Relaxed structures from a DFT study of these cases:
- an O vacancy near the interface of amorphous Al2O3 on bixbyite In2O3(001)
- an O vacancy with added 2 H near the interface of amorphous Al2O3 on bixbyite In2O3(001)

They can include metastable forms and reference structures, such as a clean host or a free molecule. Learned potentials proposed many of the starting structures, and made any amorphous part.

A periodic cell (Al44H2In48O137, charge +2), relaxed in r2SCAN:
231
Lattice="10.1571 0 0 0 10.1571 0 0 0 26.5713" pbc="T T T"
O 6.488 4.061 0.098
O 1.969 4.521 0.314
O 3.879 9.485 0.338
In 2.681 7.785 0.955
In 7.876 2.716 1.102
In 0.078 4.98 1.086
In 7.601 7.768 1.146
In 0.213 9.839 1.059
In 5.292 0.582 1.239
In 2.706 2.778 1.251
In 5.346 5.449 1.257
O 9.317 1.256 2.075
O 1.203 6.449 2.14
O 6.309 9.109 2.133
O 4.212 4.038 2.224
O 4.011 6.803 2.341
O 1.725 9.181 2.408
O 3.678 1.34 2.547
O 8.746 4.143 2.473
O 6.799 6.346 2.522
O 9.08 8.669 2.465
O 6.515 1.754 2.614
O 1.383 3.638 2.697
In 7.832 0.134 3.306
In 2.668 5.251 3.303
In 0.492 7.774 3.642
In 9.988 2.671 3.666
In 5.531 7.764 3.662
In 4.936 2.686 3.753
In 2.682 0.155 3.984
In 7.808 5.231 4.05
O 1.368 1.704 4.826
O 6.463 3.685 4.821
O 9.128 6.809 4.796
O 4.026 8.729 4.763
O 6.815 9.194 4.849
O 8.762 1.265 4.857
O 3.678 4.151 4.906
O 1.754 6.359 4.881
O 6.337 6.446 5.24
O 1.277 9.105 5.209
O 4.124 1.34 5.276
O 9.232 4.032 5.251
In 0.179 0.495 6.197
In 2.711 2.709 6.204
In 7.804 2.693 6.199
In 5.243 4.903 6.226
In 0.192 5.581 6.197
In 2.702 7.773 6.2
In 7.783 7.78 6.19
In 5.257 9.968 6.186
O 6.372 1.356 7.17
O 1.299 4.053 7.208
O 4.131 6.438 7.226
O 9.222 9.114 7.168
O 6.831 4.118 7.543
O 8.778 6.363 7.545
O 3.677 9.196 7.545
O 1.749 1.275 7.568
O 9.141 1.727 7.628
O 6.447 8.752 7.622
O 4.052 3.669 7.675
O 1.387 6.814 7.655
In 7.793 0.161 8.366
In 2.719 5.244 8.427
In 0.535 2.695 8.72
In 5.612 2.688 8.729
In 4.899 7.802 8.731
In 10.002 7.785 8.727
In 7.831 5.222 9.046
In 2.712 0.152 9.075
O 6.462 6.813 9.802
O 6.839 1.254 9.939
O 4.063 1.714 9.88
O 9.17 3.655 9.853
O 1.371 8.741 9.921
O 8.771 9.214 9.917
O 1.763 4.132 9.993
O 3.671 6.378 10.027
O 1.28 1.352 10.324
O 6.432 4.03 10.281
O 9.25 6.429 10.323
O 4.132 9.139 10.335
In 7.853 2.68 11.241
In 5.313 5.572 11.182
In 7.788 7.783 11.197
In 5.246 0.534 11.287
In 2.718 2.647 11.274
In 0.177 4.865 11.28
In 2.726 7.832 11.323
In 0.156 9.998 11.272
O 4.194 4.055 12.125
O 6.336 9.107 12.241
O 9.245 1.346 12.383
O 1.264 6.402 12.411
O 6.853 6.298 12.533
O 6.499 1.8 12.632
O 8.826 4.074 12.625
O 9.09 8.777 12.622
O 1.413 3.591 12.739
O 1.701 9.191 12.713
O 3.685 1.335 12.754
O 3.997 6.958 12.864
In 2.773 5.176 13.285
In 7.713 0.127 13.428
In 4.965 2.79 13.759
In 5.739 7.652 13.778
In 0.366 7.781 13.771
In 10.083 2.648 13.911
In 7.907 5.217 14.112
In 2.748 10.12 14.268
O 3.826 4.298 14.814
O 8.867 6.963 14.773
H 3.041 7.075 14.917
O 6.916 8.97 14.97
O 6.672 3.614 15.051
O 8.699 1.099 15.187
O 5.762 1.313 15.165
O 1.202 1.36 15.181
O 6.155 6.184 15.243
O 9.276 3.996 15.341
O 2.361 6.484 15.281
O 1.065 8.797 15.522
Al 7.278 2.056 15.732
Al 8.003 7.977 15.947
Al 0.015 0.13 16.122
Al 4.538 0.564 16.137
O 1.576 3.947 16.343
Al 6.001 4.777 16.257
Al 3.107 4.907 16.357
H 6.361 9.633 16.559
Al 10.116 4.682 16.713
Al 1.811 2.18 16.832
Al 1.529 7.309 16.803
O 3.554 1.751 16.909
O 9.076 9.054 16.93
O 0.035 6.396 17.048
O 4.609 4.211 17.183
O 5.731 9.947 17.261
O 7.439 4.873 17.374
O 7.046 7.59 17.373
O 7.245 2.069 17.504
O 0.59 1.045 17.574
O 2.759 6.13 17.684
O 1.311 8.443 18.166
O 9.648 3.888 18.296
Al 3.988 2.994 18.419
Al 7.9 3.451 18.421
Al 7.581 6.29 18.416
O 2.184 2.878 18.544
Al 9.708 8.303 18.483
Al 5.841 8.198 18.64
Al 6.495 0.856 18.709
O 4.151 8.391 18.766
Al 0.715 0.772 19.349
O 4.93 1.679 19.311
Al 0.884 3.645 19.429
O 6.149 6.56 19.371
Al 2.596 8.73 19.374
Al 3.068 5.919 19.462
O 8.863 6.992 19.461
O 6.79 9.424 19.498
O 6.837 3.919 19.709
O 4.055 4.35 19.674
O 9.642 9.64 19.674
O 2.374 0.28 19.807
O 7.642 1.471 20.002
O 1.578 5.043 20.168
O 0.195 2.228 20.252
O 2.267 7.34 20.384
Al 5.912 5.326 20.627
Al 8.135 9.897 20.707
Al 3.935 0.95 20.78
Al 6.496 2.58 20.942
O 4.312 6.19 21.166
Al 8.536 6.819 21.302
Al 3.754 4.104 21.473
O 3.118 2.394 21.579
O 5.562 1.207 21.721
Al 9.278 2.283 21.703
O 7.292 5.689 21.72
Al 1.615 6.167 21.7
O 5.474 3.922 21.806
O 7.806 8.402 21.781
O 3.725 9.48 21.763
O 9.093 0.552 22.074
O 7.764 2.983 22.104
O 10.009 6.156 22.06
Al 3.945 7.672 22.133
O 0.149 3.408 22.595
O 2.465 4.645 22.561
O 1.45 0.962 22.942
Al 1.83 2.841 22.853
O 2.393 7.32 22.898
Al 6.931 4.238 23.121
Al 2.912 10.147 23.195
Al 10.136 0.065 23.428
Al 6.886 8.3 23.363
Al 5.712 1.185 23.484
Al 9.929 4.975 23.459
O 5.171 7.73 23.454
O 0.093 8.557 23.951
O 6.872 10.025 23.998
O 4.087 0.927 24.107
O 6.152 2.737 24.154
O 8.403 4.677 24.198
O 6.104 5.412 24.157
O 7.925 7.382 24.428
O 1.706 3.149 24.625
O 0.878 5.848 24.575
Al 1.749 7.711 24.574
O 2.476 9.361 24.659
O 9.486 1.067 24.796
Al 4.809 6.377 24.881
Al 2.327 4.875 25.219
O 4.099 4.595 25.274
Al 7.452 5.804 25.287
Al 7.911 0.368 25.383
Al 9.419 7.79 25.4
O 3.126 6.82 25.485
Al 0.481 2.261 25.584
Al 5.263 3.283 25.575
Al 3.226 0.484 25.747
O 6.005 6.751 26.282
O 0.863 8.076 26.323
O 8.594 9.164 26.309
O 4.219 2.021 26.426
O 1.595 1.175 26.537
O 6.933 1.208 26.511
O 9.601 3.254 26.547
O 8.78 6.356 26.54

A periodic cell (Al44H2In48O137, charge +2), relaxed in r2SCAN:
231
Lattice="10.1571 0 0 0 10.1571 0 0 0 26.5713" pbc="T T T"
O 1.58 1.101 -0.001
O 6.577 4.06 0.087
O 1.955 4.539 0.199
O 3.873 9.433 0.315
In 2.658 7.735 0.918
In 0.092 4.964 1.018
In 7.881 2.694 1.124
In 7.591 7.724 1.136
In 0.21 9.801 1.064
In 5.274 0.543 1.237
In 2.716 2.807 1.176
In 5.301 5.407 1.177
O 9.311 1.221 2.079
O 1.196 6.418 2.122
O 6.306 9.079 2.127
O 4.215 4.008 2.213
O 3.995 6.77 2.301
O 1.723 9.134 2.401
O 3.663 1.325 2.521
O 8.772 4.128 2.47
O 6.767 6.297 2.497
O 9.072 8.63 2.461
O 6.51 1.719 2.613
O 1.394 3.615 2.645
In 7.828 0.101 3.299
In 2.664 5.223 3.278
In 10.002 2.655 3.639
In 0.491 7.737 3.629
In 5.52 7.719 3.632
In 4.926 2.657 3.732
In 2.681 0.129 3.953
In 7.801 5.201 4.022
O 4.027 8.694 4.744
O 8.765 1.237 4.846
O 1.369 1.681 4.807
O 6.458 3.652 4.813
O 9.127 6.776 4.791
O 6.811 9.16 4.844
O 3.672 4.124 4.893
O 1.754 6.325 4.869
O 9.231 4.002 5.242
O 6.336 6.415 5.226
O 1.28 9.078 5.197
O 4.123 1.306 5.262
In 0.177 0.466 6.173
In 2.713 2.679 6.184
In 7.805 2.661 6.179
In 5.243 4.872 6.205
In 0.189 5.548 6.182
In 2.704 7.743 6.181
In 7.779 7.748 6.174
In 5.258 9.932 6.168
O 6.373 1.32 7.163
O 1.302 4.024 7.199
O 4.139 6.409 7.217
O 9.221 9.085 7.156
O 6.833 4.088 7.54
O 8.775 6.336 7.547
O 3.684 9.16 7.533
O 1.75 1.243 7.551
O 9.14 1.696 7.619
O 1.387 6.784 7.642
O 6.452 8.711 7.627
O 4.055 3.637 7.66
In 7.798 0.129 8.355
In 2.725 5.214 8.406
In 0.539 2.661 8.7
In 5.62 2.665 8.712
In 4.904 7.766 8.729
In 10.001 7.758 8.708
In 7.831 5.191 9.041
In 2.718 0.121 9.051
O 9.18 3.627 9.845
O 6.849 1.236 9.932
O 4.071 1.69 9.862
O 6.462 6.779 9.853
O 1.373 8.707 9.904
O 8.782 9.186 9.913
O 1.777 4.097 9.98
O 3.674 6.343 10.015
O 1.292 1.32 10.31
O 6.441 4.008 10.293
O 9.25 6.395 10.329
O 4.129 9.113 10.323
In 7.865 2.652 11.229
In 5.309 5.539 11.205
In 7.811 7.75 11.199
In 5.25 0.517 11.258
In 2.728 2.611 11.261
In 0.204 4.831 11.253
In 2.72 7.802 11.302
In 0.179 9.962 11.262
O 4.194 4.016 12.127
O 6.361 9.092 12.166
O 9.268 1.318 12.366
O 1.253 6.368 12.418
O 6.509 1.782 12.639
O 8.879 4.028 12.617
O 9.105 8.739 12.619
O 3.701 1.296 12.746
O 1.434 3.553 12.732
O 6.839 6.25 12.669
O 1.726 9.159 12.714
O 4.023 6.9 12.801
In 2.77 5.144 13.284
In 7.734 0.125 13.384
In 5.694 7.716 13.708
In 4.952 2.75 13.762
In 0.377 7.764 13.78
In 10.127 2.606 13.919
In 8.054 5.186 14.101
In 2.804 10.087 14.294
O 3.842 4.279 14.809
O 8.808 6.986 14.84
H 3.046 7.071 14.899
O 6.902 8.963 14.853
O 6.706 3.701 15.014
O 8.725 1.118 15.162
O 1.248 1.364 15.198
O 5.777 1.369 15.229
O 2.333 6.492 15.218
O 9.339 3.994 15.376
O 5.646 6.296 15.529
O 1.042 8.813 15.5
Al 7.315 2.082 15.73
Al 8.022 8.166 15.934
Al 0.063 0.178 16.136
H 5.981 6.928 16.22
Al 4.635 0.553 16.266
Al 5.984 4.699 16.298
Al 3.138 4.931 16.349
O 1.613 3.973 16.366
Al 0.009 4.706 16.77
Al 1.563 7.338 16.78
O 3.554 1.74 16.936
Al 1.855 2.22 16.873
O 9.081 9.139 16.958
O 0.083 6.43 17.066
O 4.6 4.174 17.189
O 7.458 4.903 17.336
O 6.988 7.607 17.254
O 7.27 2.117 17.493
O 5.547 9.941 17.521
O 0.585 1.129 17.59
O 2.834 6.201 17.623
O 1.327 8.56 18.07
O 9.706 3.988 18.395
Al 7.532 6.336 18.373
Al 4.003 3.099 18.504
Al 7.955 3.47 18.45
Al 9.738 8.347 18.48
Al 5.798 8.365 18.545
O 2.214 2.964 18.599
Al 6.461 0.864 18.698
O 4.082 8.123 18.917
O 6.061 6.591 19.253
Al 0.708 0.84 19.363
O 4.957 1.821 19.398
Al 3.501 6.332 19.366
O 8.803 7.059 19.408
Al 2.53 8.793 19.359
O 6.815 9.427 19.529
Al 0.966 3.703 19.582
O 4.131 4.555 19.65
O 6.844 3.973 19.67
O 9.678 9.668 19.694
O 2.394 0.335 19.769
O 7.621 1.505 19.969
O 2.059 7.314 20.173
O 0.182 2.267 20.281
O 1.778 4.835 20.65
Al 5.849 5.329 20.552
Al 8.133 9.954 20.709
Al 3.924 1.038 20.808
Al 6.442 2.616 20.898
O 4.295 6.361 21.14
Al 8.446 6.877 21.26
O 3.056 2.458 21.524
Al 3.598 4.238 21.482
Al 1.49 6.373 21.549
O 5.548 1.228 21.736
O 5.401 3.968 21.748
O 7.203 5.756 21.659
O 3.692 9.498 21.738
Al 9.291 2.345 21.755
O 7.798 8.459 21.794
O 7.747 3.049 22.047
O 9.93 6.208 21.981
O 9.069 0.608 22.084
Al 3.981 7.736 22.214
O 0.212 3.447 22.634
O 2.345 7.351 22.787
O 1.434 0.95 22.914
Al 1.899 2.828 22.951
Al 6.862 4.271 23.066
O 2.79 4.494 23.067
Al 2.883 10.147 23.184
Al 10.117 0.067 23.418
Al 9.9 5.019 23.412
Al 6.894 8.331 23.377
Al 5.694 1.199 23.491
O 5.179 7.784 23.507
O 0.076 8.554 23.926
O 6.862 10.045 24.009
O 4.059 0.923 24.091
O 6.127 2.76 24.134
O 8.367 4.699 24.127
O 6.064 5.43 24.133
O 7.919 7.377 24.415
O 0.866 5.859 24.501
Al 1.722 7.671 24.526
O 2.468 9.325 24.629
O 1.72 3.002 24.714
O 9.473 1.038 24.803
Al 4.824 6.39 24.917
Al 2.413 4.796 25.041
Al 7.444 5.784 25.267
Al 7.901 0.356 25.399
O 3.125 6.8 25.366
Al 9.412 7.774 25.386
Al 0.462 2.195 25.627
Al 5.324 3.248 25.623
O 4.203 4.622 25.563
Al 3.208 0.445 25.741
O 6.033 6.767 26.279
O 0.861 8.043 26.295
O 8.587 9.143 26.312
O 4.232 1.975 26.418
O 6.91 1.211 26.505
O 8.784 6.334 26.512
O 9.582 3.213 26.551

A periodic cell (Al44H2In48O137, charge +4), relaxed in HSE06:
231
Lattice="10.1571 0 0 0 10.1571 0 0 0 26.5713" pbc="T T T"
O 9.618 3.221 0.006
O 6.482 4.005 0.153
O 1.986 4.488 0.305
O 3.896 9.464 0.367
In 2.702 7.777 0.971
In 7.893 2.691 1.121
In 0.112 4.946 1.108
In 0.236 9.841 1.084
In 7.647 7.76 1.164
In 5.312 0.564 1.255
In 2.735 2.775 1.262
In 5.392 5.434 1.292
O 9.335 1.25 2.099
O 1.22 6.441 2.144
O 6.343 9.099 2.132
O 4.219 4.045 2.234
O 4.034 6.798 2.342
O 1.738 9.178 2.415
O 8.758 4.14 2.483
O 6.821 6.359 2.531
O 9.101 8.68 2.476
O 3.692 1.344 2.552
O 6.52 1.741 2.624
O 1.398 3.641 2.696
In 7.849 0.145 3.311
In 2.674 5.261 3.302
In 0.507 7.781 3.636
In 4.947 2.698 3.748
In 9.993 2.693 3.666
In 5.532 7.79 3.652
In 2.676 0.184 3.98
In 7.82 5.253 4.046
O 1.367 1.732 4.83
O 6.458 3.723 4.81
O 9.128 6.842 4.798
O 4.03 8.767 4.758
O 6.808 9.234 4.847
O 8.762 1.302 4.864
O 3.68 4.18 4.902
O 1.758 6.39 4.878
O 6.339 6.485 5.229
O 1.269 9.146 5.204
O 4.112 1.381 5.276
O 9.23 4.07 5.253
In 0.172 0.539 6.185
In 7.797 2.741 6.178
In 2.701 2.757 6.182
In 5.231 4.955 6.19
In 0.18 5.632 6.177
In 2.689 7.828 6.177
In 7.771 7.829 6.164
In 5.248 10.013 6.16
O 6.353 1.413 7.156
O 1.29 4.114 7.188
O 4.12 6.498 7.2
O 9.198 9.179 7.163
O 6.811 4.177 7.523
O 8.762 6.434 7.538
O 3.655 9.264 7.547
O 1.721 1.351 7.575
O 9.121 1.785 7.63
O 1.362 6.883 7.637
O 6.428 8.81 7.607
O 4.026 3.734 7.662
In 7.764 0.227 8.324
In 2.698 5.322 8.367
In 0.502 2.784 8.684
In 5.588 2.758 8.675
In 4.866 7.873 8.688
In 9.976 7.859 8.688
In 7.781 5.321 9.002
In 2.697 0.246 9.055
O 9.148 3.782 9.824
O 6.411 6.904 9.811
O 6.818 1.333 9.917
O 4.043 1.815 9.896
O 1.33 8.845 9.895
O 8.717 9.301 9.907
O 1.72 4.257 9.955
O 3.618 6.478 9.981
O 6.372 4.132 10.234
O 1.276 1.474 10.337
O 9.207 6.552 10.316
O 4.099 9.225 10.338
In 5.23 5.649 11.132
In 5.228 0.604 11.219
In 2.712 2.839 11.214
In 7.803 2.83 11.152
In 0.167 5.014 11.22
In 7.73 7.873 11.174
In 0.1 10.114 11.175
In 2.668 7.914 11.274
O 4.132 4.19 12.156
O 9.213 1.513 12.328
O 6.284 9.208 12.345
O 6.439 1.927 12.536
O 6.789 6.378 12.524
O 1.183 6.527 12.469
O 8.769 4.258 12.568
O 9.018 8.941 12.586
O 1.43 3.766 12.716
O 1.603 9.284 12.671
O 3.641 1.439 12.769
O 3.932 7.017 12.771
In 7.684 0.324 13.263
In 2.723 5.372 13.456
In 4.963 2.897 13.697
In 5.614 7.605 13.746
In 0.219 7.873 13.73
In 10.009 2.921 13.754
In 2.318 0.473 14.023
In 7.885 5.374 14.116
O 3.869 4.274 14.815
O 8.611 7.288 14.759
O 6.733 3.652 15.034
O 5.733 1.4 15.074
O 0.887 1.595 15.086
O 8.471 1.018 15.153
O 9.329 4.213 15.247
O 6.186 6.197 15.3
O 6.111 8.968 15.262
O 0.895 9.21 15.301
O 2.314 6.303 15.472
Al 7.184 2.088 15.741
Al 4.968 0.125 15.886
O 3.25 0.702 15.92
Al 7.614 8.121 15.993
Al 9.864 0.293 16.096
H 1.331 8.915 16.12
Al 6.055 4.743 16.276
Al 3.141 4.794 16.342
O 1.617 3.807 16.408
Al 1.875 1.985 16.685
Al 10.149 4.592 16.718
O 8.957 9.053 16.87
Al 1.706 6.814 17.041
O 4.683 3.985 17.158
O 0.039 6.303 17.179
O 7.481 4.792 17.416
O 0.606 0.975 17.505
O 7.27 2.018 17.503
O 6.994 7.547 17.502
O 5.412 0.037 17.553
O 2.952 5.87 17.853
O 1.423 8.335 17.917
H 4.712 9.632 18.054
O 9.732 3.734 18.263
Al 9.741 8.151 18.318
O 2.473 2.623 18.376
Al 7.966 3.352 18.48
Al 7.616 6.198 18.453
Al 4.186 3.085 18.615
Al 6.519 0.849 18.763
O 4.237 8.433 18.759
Al 5.926 8.068 18.861
Al 0.748 0.641 19.296
Al 1.073 3.468 19.309
Al 2.605 8.63 19.313
O 4.999 1.717 19.434
O 8.896 6.927 19.445
O 6.201 6.443 19.452
Al 3.167 5.819 19.624
O 6.813 9.411 19.555
O 9.707 9.494 19.553
O 2.405 0.16 19.745
O 6.882 3.852 19.746
O 4.19 4.325 19.825
O 7.744 1.449 19.982
O 1.698 4.845 20.148
O 0.324 2.119 20.18
O 2.2 7.234 20.267
Al 5.971 5.257 20.734
Al 8.246 9.805 20.684
Al 4.001 0.888 20.841
Al 6.561 2.517 20.992
O 4.343 6.247 21.158
Al 8.607 6.752 21.308
Al 9.352 2.226 21.638
O 3.155 2.311 21.608
Al 3.823 3.973 21.593
Al 1.667 6.098 21.72
O 5.626 1.151 21.761
O 7.372 5.627 21.755
O 7.881 8.34 21.77
O 3.757 9.446 21.781
O 5.542 3.874 21.89
O 9.207 0.484 22
O 10.076 6.079 22.037
O 7.839 2.903 22.131
Al 4.018 7.662 22.224
O 0.199 3.368 22.523
O 2.526 4.597 22.574
Al 1.837 2.781 22.876
O 2.428 7.297 22.86
O 1.49 0.928 22.966
Al 7.021 4.144 23.202
Al 2.95 10.126 23.222
Al 0.016 0.032 23.439
Al 6.969 8.261 23.377
Al 5.768 1.131 23.531
Al 9.994 4.913 23.46
O 5.259 7.685 23.479
O 0.145 8.532 23.957
O 6.942 9.981 24.004
O 4.129 0.9 24.121
O 6.215 2.681 24.197
O 8.482 4.627 24.229
O 6.182 5.356 24.185
O 8.002 7.347 24.434
O 0.937 5.827 24.542
O 1.681 3.145 24.617
Al 1.794 7.67 24.576
O 2.542 9.311 24.664
O 9.51 1.049 24.779
Al 4.872 6.299 24.916
O 4.135 4.537 25.24
Al 2.369 4.863 25.226
Al 7.524 5.794 25.3
Al 7.957 0.342 25.406
Al 9.482 7.77 25.423
O 3.177 6.764 25.464
Al 0.493 2.241 25.603
Al 5.294 3.238 25.605
Al 3.248 0.454 25.773
O 6.058 6.699 26.295
O 0.924 8.045 26.319
O 8.656 9.144 26.324
O 4.234 1.987 26.439
O 1.611 1.149 26.534
O 6.965 1.166 26.529
O 8.827 6.344 26.559

A periodic cell (Al44H2In48O137, charge +3, net moment 1 μB), relaxed in HSE06:
231
Lattice="10.1571 0 0 0 10.1571 0 0 0 26.5713" pbc="T T T"
O 9.612 3.223 0.003
O 6.471 3.999 0.16
O 1.981 4.489 0.301
O 3.89 9.468 0.364
In 2.693 7.781 0.976
In 7.887 2.691 1.126
In 0.107 4.943 1.114
In 0.228 9.846 1.091
In 7.641 7.761 1.166
In 5.304 0.566 1.258
In 2.729 2.777 1.265
In 5.384 5.434 1.291
O 9.325 1.252 2.103
O 1.21 6.442 2.146
O 6.335 9.098 2.133
O 4.21 4.046 2.238
O 4.026 6.797 2.34
O 1.729 9.178 2.418
O 8.748 4.142 2.485
O 6.814 6.359 2.532
O 9.093 8.68 2.478
O 3.681 1.342 2.554
O 6.509 1.74 2.627
O 1.384 3.642 2.693
In 7.837 0.143 3.324
In 2.664 5.26 3.313
In 0.494 7.777 3.648
In 9.982 2.694 3.681
In 5.524 7.788 3.663
In 4.933 2.696 3.76
In 2.666 0.181 3.992
In 7.806 5.25 4.058
O 1.354 1.728 4.835
O 6.446 3.718 4.818
O 9.113 6.84 4.807
O 4.015 8.76 4.76
O 8.75 1.301 4.867
O 3.667 4.171 4.905
O 1.74 6.386 4.882
O 6.794 9.226 4.853
O 6.326 6.477 5.232
O 1.253 9.142 5.207
O 4.098 1.373 5.278
O 9.214 4.066 5.259
In 0.156 0.533 6.202
In 2.687 2.749 6.202
In 7.78 2.736 6.199
In 5.217 4.947 6.21
In 0.162 5.628 6.201
In 2.673 7.821 6.194
In 7.755 7.821 6.187
In 5.231 10.006 6.181
O 6.338 1.407 7.16
O 1.273 4.103 7.196
O 4.101 6.49 7.201
O 9.181 9.169 7.175
O 6.795 4.171 7.538
O 3.635 9.255 7.547
O 1.704 1.34 7.578
O 9.107 1.775 7.633
O 8.739 6.422 7.554
O 1.339 6.875 7.645
O 6.408 8.8 7.616
O 4.014 3.726 7.663
In 7.748 0.218 8.351
In 2.681 5.309 8.39
In 0.485 2.771 8.71
In 5.57 2.754 8.705
In 9.952 7.847 8.722
In 4.845 7.861 8.712
In 7.76 5.309 9.04
In 2.665 0.229 9.073
O 9.122 3.757 9.838
O 6.394 6.893 9.827
O 6.789 1.333 9.911
O 4.012 1.801 9.891
O 1.302 8.833 9.908
O 8.703 9.286 9.928
O 1.698 4.23 9.962
O 3.603 6.466 9.974
O 1.239 1.452 10.343
O 6.356 4.127 10.265
O 9.183 6.53 10.335
O 4.066 9.214 10.328
In 5.197 0.597 11.234
In 2.679 2.802 11.245
In 7.785 2.796 11.189
In 0.143 4.983 11.248
In 5.215 5.658 11.18
In 7.706 7.867 11.212
In 0.074 10.098 11.238
In 2.648 7.901 11.286
O 4.11 4.163 12.151
O 6.252 9.192 12.28
O 9.152 1.463 12.351
O 1.191 6.507 12.446
O 6.416 1.897 12.547
O 8.758 4.221 12.589
O 6.769 6.405 12.574
O 8.988 8.908 12.647
O 1.392 3.752 12.721
O 3.95 6.961 12.728
O 1.596 9.268 12.681
O 3.623 1.434 12.759
In 7.598 0.255 13.371
In 2.712 5.345 13.441
In 4.944 2.878 13.703
In 0.26 7.857 13.736
In 10.007 2.831 13.776
In 5.553 7.673 13.791
In 2.517 0.295 14.13
In 7.877 5.361 14.117
O 3.87 4.284 14.811
O 8.745 7.173 14.813
O 6.706 3.683 15.03
O 5.783 1.405 15.062
O 0.97 1.536 15.057
O 6.484 9.078 15.102
O 8.545 1.107 15.162
O 9.296 4.124 15.272
O 6.152 6.239 15.312
O 0.97 9.183 15.327
O 2.288 6.289 15.462
Al 7.218 2.13 15.732
Al 4.957 0.104 15.787
Al 7.767 8.131 15.957
Al 9.947 0.34 16.057
O 3.319 0.933 16.075
H 1.331 8.883 16.18
Al 3.133 4.8 16.33
Al 6.031 4.776 16.265
O 1.615 3.81 16.407
Al 1.926 2.003 16.674
Al 10.144 4.572 16.704
O 9.051 9.084 16.852
Al 1.687 6.803 17.031
O 4.674 4.01 17.157
O 0.03 6.278 17.19
O 7.474 4.807 17.404
O 0.634 1.01 17.505
O 7.262 2.035 17.499
O 7.074 7.583 17.458
O 5.488 10.085 17.46
O 2.941 5.875 17.848
O 1.431 8.327 17.922
H 4.733 9.643 17.965
O 9.722 3.753 18.278
Al 9.759 8.199 18.324
O 2.456 2.668 18.413
Al 7.668 6.23 18.409
Al 7.955 3.375 18.457
Al 4.178 3.086 18.593
Al 6.521 0.838 18.718
Al 5.949 8.085 18.786
O 4.247 8.408 18.758
Al 0.771 0.678 19.28
Al 1.07 3.497 19.31
Al 2.622 8.633 19.297
O 4.979 1.677 19.367
O 6.234 6.456 19.398
O 8.92 6.961 19.444
O 6.828 9.41 19.53
Al 3.183 5.836 19.611
O 9.725 9.533 19.556
O 2.42 0.165 19.74
O 6.875 3.845 19.736
O 4.205 4.329 19.814
O 7.732 1.441 19.978
O 0.333 2.14 20.19
O 1.709 4.867 20.164
O 2.217 7.25 20.274
Al 5.981 5.268 20.687
Al 8.246 9.828 20.666
Al 3.991 0.888 20.803
Al 6.577 2.521 20.98
O 4.366 6.261 21.133
Al 8.61 6.772 21.289
Al 9.363 2.238 21.636
O 3.162 2.315 21.597
Al 3.834 3.977 21.577
O 5.617 1.171 21.739
O 7.374 5.642 21.73
Al 1.672 6.103 21.703
O 7.885 8.359 21.764
O 3.763 9.456 21.776
O 5.553 3.89 21.877
O 9.205 0.499 22.001
O 10.078 6.097 22.031
O 7.847 2.915 22.125
Al 4.022 7.67 22.199
O 0.205 3.382 22.528
O 2.545 4.6 22.576
Al 1.848 2.795 22.87
O 2.439 7.294 22.856
O 1.493 0.939 22.964
Al 7.014 4.166 23.178
Al 2.956 10.138 23.211
Al 0.017 0.043 23.431
Al 9.992 4.931 23.449
Al 6.967 8.276 23.361
Al 5.764 1.148 23.511
O 5.258 7.697 23.467
O 0.148 8.541 23.954
O 6.938 9.997 23.993
O 4.131 0.912 24.117
O 6.212 2.694 24.187
O 8.478 4.648 24.214
O 6.18 5.372 24.175
O 7.998 7.37 24.428
O 0.94 5.831 24.537
O 1.69 3.145 24.617
Al 1.799 7.675 24.566
O 2.546 9.319 24.652
O 9.509 1.055 24.776
Al 4.869 6.31 24.909
O 4.138 4.545 25.245
Al 2.37 4.864 25.221
Al 7.523 5.814 25.285
Al 7.951 0.351 25.399
Al 9.482 7.785 25.42
O 3.176 6.771 25.463
Al 0.493 2.247 25.599
Al 5.293 3.239 25.602
Al 3.245 0.458 25.767
O 6.056 6.702 26.291
O 0.924 8.054 26.315
O 8.652 9.155 26.323
O 4.229 1.99 26.438
O 1.607 1.152 26.532
O 6.958 1.17 26.526
O 8.824 6.354 26.551
